Relaxed point defects in Ti4TaN4 (I4/m)

Each is one defect in a periodic cell, named by the atoms that it adds and removes. Nearby atoms may have rearranged, and its site needn't be the most stable one. Unless it was free, the lattice is the bulk crystal's, which may come from another functional.

One interstitial Se atom (N32SeTa8Ti32), relaxed in r2SCAN with the lattice free:
73
Lattice="-6.7511 6.7511 0 6.7511 6.7511 0 0 -6.7511 -8.5558" pbc="T T T"
N -1.316 -2.688 -6.411
Ti 0.709 -2.063 -6.396
N 2.71 -1.337 -6.411
Ti -2.075 -0.683 -6.418
Ti -4.69 0.702 -6.396
Ti 2.08 0.674 -6.418
N -2.705 1.329 -6.411
N 4.07 1.314 -6.411
Ti -0.704 2.054 -6.396
Ti 6.075 2.073 -6.418
N -5.416 2.703 -6.411
N 1.321 2.679 -6.411
Ta -3.373 3.371 -6.361
N -1.331 4.039 -6.411
Ti 0.681 4.669 -6.418
N 2.686 5.428 -6.411
Ti -2.056 6.04 -6.396
Ta 3.378 3.371 -6.077
N 0.679 -2.029 -4.288
N -2.022 -0.681 -4.278
Ta 0.002 -0.004 -4.283
N 2.027 0.673 -4.278
Ti -2.694 1.286 -4.286
Ti 4.057 1.286 -4.279
N -0.675 2.02 -4.288
Ti -5.459 2.692 -4.286
Ti 1.292 2.692 -4.279
Ti -1.288 4.05 -4.286
Ti 5.464 4.05 -4.279
N 0.679 4.722 -4.278
Ti -4.052 5.457 -4.286
Ti 2.699 5.457 -4.279
N -2.022 6.07 -4.288
Ta 0.002 6.747 -4.283
N 2.027 7.424 -4.288
N -0.675 8.771 -4.278
Ta -3.373 3.371 -2.488
Ti 2.061 0.702 -2.17
N -2.681 1.314 -2.155
N 1.335 2.703 -2.155
Ta 3.378 3.371 -2.205
N 5.42 4.039 -2.155
N -1.316 4.063 -2.155
Ti 0.709 4.688 -2.17
N -4.065 5.428 -2.155
N 2.71 5.414 -2.155
Ti 4.695 6.04 -2.17
N -2.705 8.08 -2.155
Ti -0.704 8.805 -2.17
N 1.321 9.431 -2.155
Ti -0.676 2.073 -2.148
Ti -6.07 4.669 -2.148
Ti -2.075 6.068 -2.148
Ti 2.08 7.425 -2.148
N -0.657 2.057 -0.005
Ti 1.336 2.693 -0.005
Se -3.373 3.371 -0.005
Ti -1.106 4.153 -0.005
N 0.783 4.729 -0.005
Ti 2.7 5.413 -0.005
Ti -4.155 5.639 -0.005
N 4.736 5.966 -0.005
N -2.059 6.087 -0.005
Ta -6.749 6.747 -0.005
Ta 0.002 6.747 -0.005
N 2.064 7.406 -0.005
N -4.731 7.527 -0.005
Ti 4.16 7.855 -0.005
Ti -2.695 8.081 -0.005
N -0.778 8.764 -0.005
Ti 1.11 9.34 -0.005
Ti -1.332 10.8 -0.005
N 0.662 11.437 -0.005
